Relaxed structures: P6222 NbSi2(10-10) on Cmcm AgCuS(010)

3 cells of NbSi2(10-10) on 3 of AgCuS(010), with [1-21-3] along [001]; the film is strained by +2.4% and −0.9% in the plane and −0.2% along its normal. The learned potential PET-MAD placed the film on the substrate, for up to three pairs of terminations. DFT then relaxed up to 6 Å on each side of the interface, with the rest of the substrate held and the rest of the film rigid, and the same atoms of each slab alone.

The interface (42 Ag, 42 Cu, 27 Nb, 42 S and 54 Si atoms), relaxed in r2SCAN+rVV10:
207
Lattice="0 8.1124 0 -11.8018 0 0 0 0 48" pbc="T T F"
S -11.789 6.081 6.684
S -7.855 6.081 6.684
S -3.921 6.081 6.684
Cu -9.822 6.078 7.74
Cu -5.888 6.078 7.74
Cu -1.954 6.078 7.74
Ag -11.788 4.114 8.104
Ag -7.854 4.114 8.104
Ag -3.92 4.114 8.104
Ag -11.794 8.044 8.108
Ag -7.86 8.044 8.108
Ag -3.926 8.044 8.108
Cu -9.829 2.011 8.635
Cu -5.895 2.011 8.635
Cu -1.961 2.011 8.635
S -11.797 2.028 9.39
S -7.863 2.028 9.39
S -3.929 2.028 9.39
S -9.827 6.084 10.085
S -5.893 6.084 10.085
S -1.959 6.084 10.085
Cu -11.794 6.078 11.165
Cu -7.86 6.078 11.165
Cu -3.926 6.078 11.165
Ag -9.828 4.082 11.487
Ag -5.894 4.082 11.487
Ag -1.96 4.082 11.487
Ag -9.835 8.078 11.501
Ag -5.902 8.078 11.501
Ag -1.968 8.078 11.501
Cu -7.869 2.024 11.713
Cu -3.935 2.024 11.713
Cu -0.001 2.024 11.713
S -9.835 2.028 12.806
S -5.901 2.028 12.806
S -1.967 2.028 12.806
S -7.868 6.084 13.442
S -3.934 6.084 13.442
S 0 6.084 13.442
Cu -9.835 6.084 14.527
Cu -5.901 6.084 14.527
Cu -1.967 6.084 14.527
Ag -7.868 0 14.804
Ag -3.934 0 14.804
Ag 0 0 14.804
Ag -7.868 4.056 14.804
Ag -3.934 4.056 14.804
Ag 0 4.056 14.804
Cu -9.835 2.028 15.08
Cu -5.901 2.028 15.08
Cu -1.967 2.028 15.08
S -7.868 2.028 16.165
S -3.934 2.028 16.165
S 0 2.028 16.165
S -9.835 6.084 16.802
S -5.901 6.084 16.802
S -1.967 6.084 16.802
Cu -7.868 6.084 17.887
Cu -3.934 6.084 17.887
Cu 0 6.084 17.887
Ag -9.835 0 18.163
Ag -5.901 0 18.163
Ag -1.967 0 18.163
Ag -9.835 4.056 18.163
Ag -5.901 4.056 18.163
Ag -1.967 4.056 18.163
Cu -7.868 2.028 18.439
Cu -3.934 2.028 18.439
Cu 0 2.028 18.439
S -9.835 2.028 19.524
S -5.901 2.028 19.524
S -1.967 2.028 19.524
S -7.868 6.084 20.161
S -3.934 6.084 20.161
S 0 6.084 20.161
Cu -9.835 6.084 21.246
Cu -5.901 6.084 21.246
Cu -1.967 6.084 21.246
Ag -7.868 0 21.522
Ag -3.934 0 21.522
Ag 0 0 21.522
Ag -7.868 4.056 21.522
Ag -3.934 4.056 21.522
Ag 0 4.056 21.522
Cu -9.835 2.028 21.798
Cu -5.901 2.028 21.798
Cu -1.967 2.028 21.798
S -7.868 2.028 22.883
S -3.934 2.028 22.883
S 0 2.028 22.883
S -9.835 6.084 23.52
S -5.901 6.084 23.52
S -1.967 6.084 23.52
Cu -3.955 6.196 24.529
Ag -1.895 0.134 24.597
Ag -9.826 3.977 24.636
Cu -7.901 6.083 24.626
Cu -0.001 6.093 24.593
Ag -5.952 0.093 24.673
Cu -4.048 2.11 25.115
Cu -7.871 1.991 25.158
Cu -0.048 2.102 25.17
Ag -2.031 4.265 25.23
Ag -5.801 4.239 25.336
Ag -9.74 7.785 25.639
S -2.076 2.02 26.125
S -9.845 2.113 26.154
S -5.927 1.93 26.281
S -3.504 6.638 26.69
S -11.758 6.224 26.845
S -7.513 5.835 26.872
Cu -5.63 6.941 27.285
Ag -4.304 4.759 28.012
Cu -1.855 5.848 28.127
Ag -7.983 7.955 28.128
Cu -9.739 2.974 28.232
Cu -2.411 1.779 28.316
Cu -10.318 7.071 28.291
Cu -5.723 1.104 28.467
S -0.147 2.418 28.755
Ag -11.414 4.891 29.098
Ag -8.459 5.131 29.093
Ag -3.623 7.663 29.087
Ag -0.74 7.995 29.104
S -7.833 2.121 29.238
S -4.355 2.772 29.285
Nb -6.05 6.474 30.068
Nb -9.974 1.109 30.162
Nb -2.108 3.653 30.165
Si -1.844 6.165 30.652
Si -10.247 6.727 30.694
Si -2.299 1.171 30.813
Si -9.807 3.621 30.814
Si -6.326 4.096 30.824
Si -5.763 0.711 30.851
Si -4.061 5.194 31.287
Si -8.022 7.728 31.306
Si -0.15 2.392 31.396
Nb -7.732 2.172 31.959
Nb -4.359 2.65 31.968
Nb -11.697 4.918 32.087
Nb -8.315 5.304 32.074
Nb -3.779 7.603 32.078
Nb -0.4 7.993 32.097
Si -6.046 6.456 32.832
Si -9.964 1.047 32.863
Si -2.121 3.75 32.866
Si -5.678 0.826 33.499
Si -2.471 1.285 33.502
Si -9.62 3.513 33.501
Si -6.409 3.979 33.483
Si -1.774 6.227 33.5
Si -10.315 6.679 33.505
Nb -4.088 5.1 34.13
Nb -8.001 7.813 34.13
Nb -0.146 2.397 34.162
Si -7.734 2.212 34.78
Si -4.354 2.595 34.789
Si -11.675 4.919 34.792
Si -8.291 5.297 34.792
Si -3.8 7.617 34.795
Si -0.413 7.989 34.793
Si -9.973 1.045 35.464
Si -2.116 3.758 35.461
Si -6.046 6.457 35.456
Nb -5.721 0.827 36.207
Nb -2.434 1.271 36.207
Nb -9.655 3.531 36.207
Nb -6.368 3.975 36.207
Nb -1.787 6.236 36.207
Nb -10.302 6.68 36.207
Si -0.143 2.4 36.968
Si -4.077 5.104 36.968
Si -8.011 7.809 36.968
Si -7.66 2.136 37.603
Si -4.427 2.664 37.599
Si -11.594 4.84 37.603
Si -8.361 5.368 37.599
Si -3.726 7.544 37.603
Si -0.493 8.072 37.599
Nb -9.979 1.048 38.227
Nb -2.111 3.753 38.227
Nb -6.045 6.457 38.227
Si -5.764 0.891 38.867
Si -2.386 1.205 38.864
Si -9.698 3.595 38.867
Si -6.32 3.909 38.864
Si -1.83 6.299 38.867
Si -10.254 6.613 38.864
Si -0.143 2.399 39.673
Si -4.077 5.103 39.673
Si -8.011 7.807 39.673
Nb -7.712 2.206 40.299
Nb -4.364 2.591 40.298
Nb -11.646 4.91 40.299
Nb -8.298 5.295 40.298
Nb -3.778 7.614 40.299
Nb -0.43 7.999 40.298
Si -9.975 1.048 40.968
Si -2.107 3.752 40.968
Si -6.041 6.456 40.968
Si -5.967 0.73 41.402
Si -2.173 1.37 41.403
Si -9.901 3.434 41.402
Si -6.107 4.074 41.403
Si -2.033 6.138 41.402
Si -10.041 6.778 41.403

The strained slab of P6222 NbSi2(10-10) alone (27 Nb and 54 Si atoms), relaxed in r2SCAN+rVV10:
81
Lattice="0 8.1124 0 -11.8018 0 0 0 0 25.6" pbc="T T F"
Nb -9.993 1.039 7.219
Nb -2.126 3.743 7.219
Nb -6.059 6.447 7.218
Si -5.751 0.749 7.713
Si -2.43 1.327 7.712
Si -9.685 3.454 7.711
Si -6.364 4.032 7.713
Si -1.817 6.158 7.712
Si -10.298 6.735 7.712
Si -0.159 2.39 8.278
Si -4.093 5.095 8.278
Si -8.027 7.798 8.278
Nb -7.717 2.165 9.04
Nb -4.4 2.616 9.04
Nb -11.651 4.869 9.04
Nb -8.334 5.32 9.04
Nb -3.783 7.573 9.04
Nb -0.466 8.024 9.04
Si -9.992 1.038 9.837
Si -2.124 3.742 9.837
Si -6.058 6.446 9.837
Si -5.708 0.786 10.433
Si -2.475 1.291 10.433
Si -9.642 3.49 10.433
Si -6.409 3.994 10.433
Si -1.774 6.194 10.433
Si -10.343 6.699 10.433
Nb -0.157 2.39 11.121
Nb -4.091 5.094 11.121
Nb -8.025 7.798 11.121
Si -7.741 2.209 11.748
Si -4.375 2.57 11.747
Si -11.675 4.913 11.748
Si -8.309 5.274 11.747
Si -3.807 7.617 11.748
Si -0.441 7.979 11.747
Si -9.992 1.038 12.435
Si -2.124 3.742 12.435
Si -6.058 6.446 12.435
Nb -5.734 0.816 13.179
Nb -2.447 1.26 13.179
Nb -9.668 3.52 13.179
Nb -6.381 3.964 13.179
Nb -1.8 6.224 13.179
Nb -10.315 6.668 13.179
Si -0.157 2.389 13.941
Si -4.09 5.093 13.941
Si -8.024 7.797 13.941
Si -7.673 2.124 14.575
Si -4.44 2.653 14.571
Si -11.607 4.829 14.575
Si -8.374 5.357 14.571
Si -3.739 7.533 14.575
Si -0.506 8.061 14.571
Nb -9.992 1.037 15.199
Nb -2.124 3.741 15.199
Nb -6.058 6.445 15.199
Si -5.777 0.879 15.839
Si -2.399 1.193 15.836
Si -9.711 3.583 15.839
Si -6.333 3.898 15.836
Si -1.843 6.287 15.839
Si -10.267 6.602 15.836
Si -0.156 2.387 16.645
Si -4.09 5.092 16.645
Si -8.024 7.796 16.645
Nb -7.725 2.195 17.271
Nb -4.377 2.579 17.27
Nb -11.659 4.899 17.271
Nb -8.311 5.283 17.27
Nb -3.791 7.603 17.271
Nb -0.444 7.987 17.27
Si -9.988 1.036 17.94
Si -2.12 3.741 17.94
Si -6.054 6.445 17.94
Si -5.98 0.719 18.375
Si -2.186 1.359 18.375
Si -9.914 3.423 18.375
Si -6.12 4.063 18.375
Si -2.046 6.127 18.375
Si -10.054 6.767 18.375

The interface (42 Ag, 42 Cu, 27 Nb, 42 S and 54 Si atoms), relaxed in r2SCAN+rVV10:
207
Lattice="0 8.1124 0 -11.8018 0 0 0 0 50.4" pbc="T T F"
S -11.789 6.081 7.544
S -7.855 6.081 7.544
S -3.921 6.081 7.544
Cu -9.822 6.078 8.601
Cu -5.888 6.078 8.601
Cu -1.954 6.078 8.601
Ag -11.788 4.114 8.964
Ag -7.854 4.114 8.964
Ag -3.92 4.114 8.964
Ag -11.794 8.044 8.969
Ag -7.86 8.044 8.969
Ag -3.926 8.044 8.969
Cu -9.829 2.011 9.495
Cu -5.895 2.011 9.495
Cu -1.961 2.011 9.495
S -11.797 2.028 10.25
S -7.863 2.028 10.25
S -3.929 2.028 10.25
S -9.827 6.084 10.945
S -5.893 6.084 10.945
S -1.959 6.084 10.945
Cu -11.794 6.078 12.025
Cu -7.86 6.078 12.025
Cu -3.926 6.078 12.025
Ag -9.828 4.082 12.348
Ag -5.894 4.082 12.348
Ag -1.96 4.082 12.348
Ag -9.835 8.078 12.362
Ag -5.902 8.078 12.362
Ag -1.968 8.078 12.362
Cu -7.869 2.024 12.573
Cu -3.935 2.024 12.573
Cu -0.001 2.024 12.573
S -9.835 2.028 13.666
S -5.901 2.028 13.666
S -1.967 2.028 13.666
S -7.868 6.084 14.303
S -3.934 6.084 14.303
S 0 6.084 14.303
Cu -9.835 6.084 15.388
Cu -5.901 6.084 15.388
Cu -1.967 6.084 15.388
Ag -7.868 0 15.664
Ag -3.934 0 15.664
Ag 0 0 15.664
Ag -7.868 4.056 15.664
Ag -3.934 4.056 15.664
Ag 0 4.056 15.664
Cu -9.835 2.028 15.94
Cu -5.901 2.028 15.94
Cu -1.967 2.028 15.94
S -7.868 2.028 17.026
S -3.934 2.028 17.026
S 0 2.028 17.026
S -9.835 6.084 17.662
S -5.901 6.084 17.662
S -1.967 6.084 17.662
Cu -7.868 6.084 18.747
Cu -3.934 6.084 18.747
Cu 0 6.084 18.747
Ag -9.835 0 19.023
Ag -5.901 0 19.023
Ag -1.967 0 19.023
Ag -9.835 4.056 19.023
Ag -5.901 4.056 19.023
Ag -1.967 4.056 19.023
Cu -7.868 2.028 19.299
Cu -3.934 2.028 19.299
Cu 0 2.028 19.299
S -9.835 2.028 20.385
S -5.901 2.028 20.385
S -1.967 2.028 20.385
S -7.868 6.084 21.021
S -3.934 6.084 21.021
S 0 6.084 21.021
Cu -9.835 6.084 22.106
Cu -5.901 6.084 22.106
Cu -1.967 6.084 22.106
Ag -7.868 0 22.382
Ag -3.934 0 22.382
Ag 0 0 22.382
Ag -7.868 4.056 22.382
Ag -3.934 4.056 22.382
Ag 0 4.056 22.382
Cu -9.835 2.028 22.659
Cu -5.901 2.028 22.659
Cu -1.967 2.028 22.659
S -7.868 2.028 23.744
S -3.934 2.028 23.744
S 0 2.028 23.744
S -9.835 6.084 24.38
S -5.901 6.084 24.38
S -1.967 6.084 24.38
Cu -3.922 6.148 25.446
Cu -7.833 6.204 25.506
Cu -11.782 5.995 25.565
Ag -1.992 0.046 25.655
Ag -9.712 4.099 25.698
Ag -5.815 8.088 25.77
Ag -5.819 4.109 25.868
Ag -10.013 8.078 25.881
Cu -7.759 2.022 25.993
Cu -3.914 2.022 25.968
Ag -2.111 4.169 26.01
Cu -0.02 2.061 26.073
S -9.737 2.135 27.022
S -5.826 1.978 27.106
S -2.027 1.996 27.163
S -3.928 6.503 27.665
S -8.073 6.741 27.721
S -0.48 5.677 27.808
Cu -10.145 6.035 27.864
Ag -0.365 0.025 28.076
Ag -5.897 5.309 28.573
Cu -2.527 5.431 29.148
Cu -5.387 1.794 29.348
Cu -9.505 2.642 29.267
S -7.465 3.5 29.471
Cu -2.256 1.984 29.569
S -11.72 2.121 29.629
Cu -7.076 7.583 29.613
Ag -9.7 8.085 29.569
S -3.836 3.599 29.763
Ag -4.303 7.506 29.927
Ag -0.09 4.651 30.157
Ag -8.884 5.345 30.215
Si -6.046 0.623 31.347
Si -6.335 3.112 31.305
Si -2.121 6.178 31.334
Si -2.52 0.555 31.376
Si -9.721 1.792 31.491
Si -10.74 6.506 31.495
Nb -0.446 2.056 32.01
Nb -4.33 4.683 31.951
Nb -8.374 7.553 32.104
Si -0.074 4.527 32.742
Si -4.137 7.212 32.689
Si -0.686 7.672 32.672
Si -7.817 1.887 32.787
Si -8.601 5.084 32.806
Si -4.58 2.332 32.927
Si -6.336 6.09 33.161
Si -2.359 3.438 33.27
Si -10.377 0.668 33.468
Nb -5.992 0.454 34.048
Nb -2.712 0.917 34.046
Nb -9.916 3.197 34.038
Nb -6.628 3.676 34.097
Nb -2.04 5.886 34.052
Nb -10.584 6.322 34.124
Si -0.426 2.054 34.831
Si -4.337 4.774 34.8
Si -8.285 7.48 34.813
Si -7.925 1.828 35.502
Si -4.719 2.305 35.51
Si -0.054 4.495 35.5
Si -8.648 5.001 35.509
Si -3.97 7.219 35.49
Si -0.791 7.695 35.512
Nb -10.256 0.704 36.136
Nb -2.387 3.411 36.097
Nb -6.305 6.119 36.09
Si -6.04 0.515 36.819
Si -2.659 0.89 36.813
Si -9.974 3.219 36.819
Si -6.593 3.594 36.813
Si -2.106 5.923 36.819
Si -10.527 6.298 36.813
Si -0.419 2.055 37.455
Si -4.353 4.759 37.455
Si -8.287 7.464 37.455
Nb -7.96 1.835 38.205
Nb -4.673 2.276 38.207
Nb -0.093 4.539 38.205
Nb -8.607 4.98 38.207
Nb -4.027 7.244 38.205
Nb -0.739 7.684 38.207
Si -10.252 0.701 38.965
Si -2.384 3.405 38.965
Si -6.317 6.109 38.965
Si -5.944 0.468 39.64
Si -2.755 0.934 39.637
Si -9.878 3.173 39.64
Si -6.689 3.638 39.637
Si -2.01 5.877 39.64
Si -10.622 6.342 39.637
Nb -0.417 2.056 40.208
Nb -4.351 4.761 40.208
Nb -8.285 7.465 40.208
Si -8.051 1.844 41.037
Si -4.585 2.261 41.03
Si -0.183 4.548 41.037
Si -8.519 4.965 41.03
Si -4.117 7.252 41.037
Si -0.651 7.669 41.03
Si -10.252 0.704 41.566
Si -2.384 3.408 41.566
Si -6.318 6.112 41.566
Nb -6.07 0.529 42.265
Nb -2.63 0.877 42.262
Nb -10.004 3.233 42.265
Nb -6.564 3.581 42.262
Nb -2.136 5.937 42.265
Nb -10.498 6.285 42.262
Si -0.411 2.045 42.911
Si -4.345 4.75 42.911
Si -8.279 7.454 42.911

The strained slab of P6222 NbSi2(10-10) alone (27 Nb and 54 Si atoms), relaxed in r2SCAN+rVV10:
81
Lattice="0 8.1124 0 -11.8018 0 0 0 0 25.6" pbc="T T F"
Si -2.063 0.314 6.893
Si -5.946 2.968 6.878
Si -5.97 0.434 7.071
Si -2.185 5.946 7.125
Si -9.764 1.616 7.166
Si -10.182 5.951 7.184
Nb -0.395 2.006 7.914
Nb -4.337 4.77 7.858
Nb -8.275 7.528 7.863
Si -0.128 4.64 8.184
Si -4.066 7.401 8.168
Si -7.726 1.971 8.269
Si -8.443 5.072 8.584
Si -0.616 7.657 8.603
Si -4.538 2.328 8.681
Si -2.363 3.431 8.98
Si -6.249 6.125 9.018
Si -10.308 0.617 9.21
Nb -9.952 3.221 9.685
Nb -6 0.5 9.832
Nb -2.635 0.905 9.789
Nb -6.589 3.635 9.825
Nb -2.019 5.888 9.832
Nb -10.551 6.281 9.861
Si -0.386 2.068 10.586
Si -4.307 4.777 10.557
Si -8.261 7.474 10.565
Si -7.905 1.821 11.222
Si -0.043 4.493 11.217
Si -8.61 4.983 11.237
Si -3.958 7.231 11.211
Si -4.686 2.298 11.275
Si -0.766 7.706 11.284
Nb -2.359 3.413 11.845
Nb -6.286 6.123 11.841
Nb -10.227 0.71 11.877
Si -6.016 0.513 12.559
Si -2.634 0.888 12.554
Si -9.95 3.217 12.559
Si -6.568 3.593 12.554
Si -2.082 5.921 12.559
Si -10.502 6.297 12.554
Si -0.395 2.054 13.195
Si -4.329 4.758 13.195
Si -8.263 7.462 13.195
Nb -7.936 1.834 13.945
Nb -4.649 2.274 13.947
Nb -0.068 4.538 13.945
Nb -8.583 4.978 13.947
Nb -4.002 7.242 13.945
Nb -0.715 7.683 13.947
Si -10.227 0.7 14.705
Si -2.359 3.404 14.705
Si -6.293 6.108 14.705
Si -5.919 0.467 15.38
Si -2.73 0.932 15.377
Si -9.853 3.171 15.38
Si -6.664 3.637 15.377
Si -1.985 5.875 15.38
Si -10.598 6.341 15.377
Nb -0.392 2.055 15.948
Nb -4.326 4.759 15.948
Nb -8.26 7.463 15.948
Si -8.027 1.842 16.777
Si -4.561 2.26 16.77
Si -0.159 4.546 16.777
Si -8.495 4.964 16.77
Si -4.093 7.25 16.777
Si -0.627 7.668 16.77
Si -10.227 0.702 17.306
Si -2.359 3.406 17.306
Si -6.293 6.11 17.306
Nb -6.046 0.527 18.006
Nb -2.605 0.875 18.002
Nb -9.98 3.232 18.006
Nb -6.539 3.579 18.002
Nb -2.112 5.936 18.006
Nb -10.473 6.284 18.002
Si -0.387 2.044 18.651
Si -4.321 4.748 18.651
Si -8.255 7.452 18.651

The interface (42 Ag, 42 Cu, 27 Nb, 42 S and 54 Si atoms), relaxed in r2SCAN+rVV10:
207
Lattice="0 8.1124 0 -11.8018 0 0 0 0 50.4" pbc="T T F"
S -11.789 6.081 7.554
S -7.855 6.081 7.554
S -3.921 6.081 7.554
Cu -9.822 6.078 8.611
Cu -5.888 6.078 8.611
Cu -1.954 6.078 8.611
Ag -11.788 4.114 8.974
Ag -7.854 4.114 8.974
Ag -3.92 4.114 8.974
Ag -11.794 8.044 8.978
Ag -7.86 8.044 8.978
Ag -3.926 8.044 8.978
Cu -9.829 2.011 9.505
Cu -5.895 2.011 9.505
Cu -1.961 2.011 9.505
S -11.797 2.028 10.26
S -7.863 2.028 10.26
S -3.929 2.028 10.26
S -9.827 6.084 10.955
S -5.893 6.084 10.955
S -1.959 6.084 10.955
Cu -11.794 6.078 12.035
Cu -7.86 6.078 12.035
Cu -3.926 6.078 12.035
Ag -9.828 4.082 12.357
Ag -5.894 4.082 12.357
Ag -1.96 4.082 12.357
Ag -9.835 8.078 12.371
Ag -5.902 8.078 12.371
Ag -1.968 8.078 12.371
Cu -7.869 2.024 12.583
Cu -3.935 2.024 12.583
Cu -0.001 2.024 12.583
S -9.835 2.028 13.676
S -5.901 2.028 13.676
S -1.967 2.028 13.676
S -7.868 6.084 14.313
S -3.934 6.084 14.313
S 0 6.084 14.313
Cu -9.835 6.084 15.398
Cu -5.901 6.084 15.398
Cu -1.967 6.084 15.398
Ag -7.868 0 15.674
Ag -3.934 0 15.674
Ag 0 0 15.674
Ag -7.868 4.056 15.674
Ag -3.934 4.056 15.674
Ag 0 4.056 15.674
Cu -9.835 2.028 15.95
Cu -5.901 2.028 15.95
Cu -1.967 2.028 15.95
S -7.868 2.028 17.035
S -3.934 2.028 17.035
S 0 2.028 17.035
S -9.835 6.084 17.672
S -5.901 6.084 17.672
S -1.967 6.084 17.672
Cu -7.868 6.084 18.757
Cu -3.934 6.084 18.757
Cu 0 6.084 18.757
Ag -9.835 0 19.033
Ag -5.901 0 19.033
Ag -1.967 0 19.033
Ag -9.835 4.056 19.033
Ag -5.901 4.056 19.033
Ag -1.967 4.056 19.033
Cu -7.868 2.028 19.309
Cu -3.934 2.028 19.309
Cu 0 2.028 19.309
S -9.835 2.028 20.394
S -5.901 2.028 20.394
S -1.967 2.028 20.394
S -7.868 6.084 21.031
S -3.934 6.084 21.031
S 0 6.084 21.031
Cu -9.835 6.084 22.116
Cu -5.901 6.084 22.116
Cu -1.967 6.084 22.116
Ag -7.868 0 22.392
Ag -3.934 0 22.392
Ag 0 0 22.392
Ag -7.868 4.056 22.392
Ag -3.934 4.056 22.392
Ag 0 4.056 22.392
Cu -9.835 2.028 22.668
Cu -5.901 2.028 22.668
Cu -1.967 2.028 22.668
S -7.868 2.028 23.753
S -3.934 2.028 23.753
S 0 2.028 23.753
S -9.835 6.084 24.39
S -5.901 6.084 24.39
S -1.967 6.084 24.39
Cu -7.884 6.014 25.381
Cu -3.964 6.075 25.462
Cu -0.019 6.115 25.494
Ag -1.986 0.02 25.631
Ag -5.859 4.005 25.682
Ag -9.916 4.084 25.793
Ag -1.919 4.12 25.938
Ag -9.799 8.044 25.903
Cu -7.87 2.016 26.026
Cu -4.019 1.969 26.028
Cu -0.02 2.019 26.033
Ag -5.942 7.944 26.139
S -2.027 1.942 27.055
S -9.842 2.053 27.1
S -5.938 2.072 27.174
S -7.763 5.834 27.643
S -3.522 5.891 27.669
S -11.521 6.39 27.721
Cu -5.625 5.628 28.107
Cu -1.677 6.738 28.832
Cu -9.581 6.161 28.901
Cu -2.097 1.206 29.203
Ag -6.827 7.683 29.283
Cu -9.86 2.252 29.354
Cu -5.918 2.817 29.381
Ag -2.756 4.297 29.52
Ag -11.653 4.775 29.772
Ag -4.131 7.24 29.819
S -0.222 2.344 29.918
Ag -7.56 4.894 30.017
Ag -11.159 7.932 29.998
S -7.877 1.705 30.155
S -3.924 2.194 30.227
Si -1.878 7.827 30.969
Si -9.886 6.171 31.34
Si -6.04 3.722 31.629
Si -1.578 5.473 31.562
Si -9.382 2.788 31.72
Si -5.585 8.012 31.673
Si -11.564 1.785 32.07
Si -3.846 4.564 32.306
Si -7.834 7.228 32.291
Nb -7.338 1.617 32.822
Nb -4.249 2.074 32.821
Nb -11.319 4.381 32.869
Nb -8.122 4.732 32.9
Nb -3.5 7.005 32.872
Nb -0.176 7.462 32.861
Si -1.879 3.209 33.544
Si -5.819 5.925 33.549
Si -9.687 0.514 33.563
Si -2.224 0.763 34.164
Si -5.413 0.247 34.312
Si -9.368 2.959 34.334
Si -6.152 3.459 34.304
Si -1.492 5.639 34.267
Si -10.082 6.164 34.271
Nb -11.707 1.848 34.918
Nb -3.831 4.542 34.976
Nb -7.756 7.253 34.973
Si -7.48 1.648 35.607
Si -4.089 2.026 35.586
Si -11.405 4.367 35.571
Si -8.019 4.745 35.606
Si -3.526 7.067 35.583
Si -0.184 7.453 35.58
Si -9.73 0.496 36.221
Si -1.846 3.199 36.216
Si -5.778 5.912 36.237
Nb -5.462 0.273 37.002
Nb -2.174 0.717 37.002
Nb -9.396 2.977 37.002
Nb -6.108 3.421 37.002
Nb -1.528 5.681 37.002
Nb -10.042 6.125 37.002
Si -11.685 1.847 37.741
Si -3.818 4.551 37.741
Si -7.752 7.255 37.741
Si -7.381 1.596 38.422
Si -4.189 2.095 38.418
Si -11.314 4.3 38.422
Si -8.122 4.799 38.418
Si -3.447 7.004 38.422
Si -0.255 7.504 38.418
Nb -9.719 0.495 39.021
Nb -1.851 3.199 39.021
Nb -5.785 5.903 39.021
Si -5.503 0.296 39.747
Si -2.129 0.69 39.739
Si -9.437 3 39.747
Si -6.063 3.394 39.739
Si -1.569 5.704 39.747
Si -9.997 6.098 39.739
Si -11.688 1.847 40.295
Si -3.82 4.551 40.295
Si -7.754 7.255 40.295
Nb -7.429 1.611 41.119
Nb -4.137 2.084 41.116
Nb -11.363 4.315 41.119
Nb -8.071 4.788 41.116
Nb -3.495 7.019 41.119
Nb -0.203 7.492 41.116
Si -9.718 0.493 41.858
Si -1.85 3.197 41.858
Si -5.784 5.901 41.858
Si -5.541 0.303 42.508
Si -2.088 0.689 42.505
Si -9.475 3.008 42.508
Si -6.022 3.393 42.505
Si -1.607 5.712 42.508
Si -9.956 6.098 42.505
Nb -11.684 1.85 42.905
Nb -3.816 4.554 42.905
Nb -7.75 7.258 42.905

The strained slab of P6222 NbSi2(10-10) alone (27 Nb and 54 Si atoms), relaxed in r2SCAN+rVV10:
81
Lattice="0 8.1124 0 -11.8018 0 0 0 0 25.6" pbc="T T F"
Si -5.508 0.004 7.219
Si -2.098 0.979 7.221
Si -9.443 2.708 7.219
Si -6.032 3.683 7.221
Si -1.575 5.412 7.219
Si -9.966 6.387 7.22
Si -11.671 1.843 7.672
Si -3.803 4.547 7.672
Si -7.737 7.251 7.672
Nb -7.382 1.624 8.302
Nb -4.159 2.061 8.302
Nb -11.316 4.328 8.302
Nb -8.093 4.766 8.302
Nb -3.448 7.032 8.302
Nb -0.225 7.47 8.302
Si -9.704 0.49 8.988
Si -1.836 3.195 8.988
Si -5.77 5.899 8.988
Si -5.406 0.245 9.745
Si -2.201 0.735 9.745
Si -9.34 2.949 9.745
Si -6.135 3.439 9.745
Si -1.472 5.653 9.745
Si -10.069 6.143 9.745
Nb -11.672 1.842 10.375
Nb -3.804 4.546 10.375
Nb -7.738 7.25 10.375
Si -7.467 1.642 11.014
Si -4.075 2.041 11.013
Si -11.401 4.346 11.014
Si -8.009 4.745 11.013
Si -3.533 7.051 11.014
Si -0.141 7.449 11.013
Si -9.705 0.489 11.674
Si -1.837 3.194 11.673
Si -5.771 5.898 11.674
Nb -5.448 0.267 12.432
Nb -2.16 0.712 12.432
Nb -9.382 2.971 12.432
Nb -6.094 3.416 12.432
Nb -1.514 5.676 12.432
Nb -10.028 6.12 12.432
Si -11.671 1.841 13.171
Si -3.804 4.545 13.171
Si -7.738 7.25 13.171
Si -4.175 2.09 13.848
Si -8.108 4.794 13.848
Si -0.24 7.498 13.848
Si -7.367 1.59 13.852
Si -11.3 4.294 13.852
Si -3.433 6.998 13.852
Nb -9.705 0.49 14.45
Nb -1.837 3.194 14.45
Nb -5.771 5.898 14.45
Si -5.489 0.29 15.176
Si -2.115 0.684 15.168
Si -9.423 2.994 15.176
Si -6.049 3.388 15.168
Si -1.555 5.698 15.176
Si -9.983 6.092 15.168
Si -11.673 1.841 15.724
Si -3.806 4.545 15.724
Si -7.74 7.249 15.724
Nb -7.415 1.605 16.549
Nb -4.123 2.078 16.545
Nb -11.349 4.309 16.549
Nb -8.057 4.783 16.545
Nb -3.481 7.013 16.549
Nb -0.189 7.487 16.545
Si -9.704 0.487 17.288
Si -1.836 3.191 17.288
Si -5.77 5.895 17.288
Si -5.527 0.298 17.938
Si -2.074 0.683 17.934
Si -9.461 3.002 17.938
Si -6.008 3.388 17.934
Si -1.593 5.706 17.938
Si -9.942 6.092 17.934
Nb -11.67 1.844 18.335
Nb -3.802 4.548 18.335
Nb -7.736 7.252 18.335
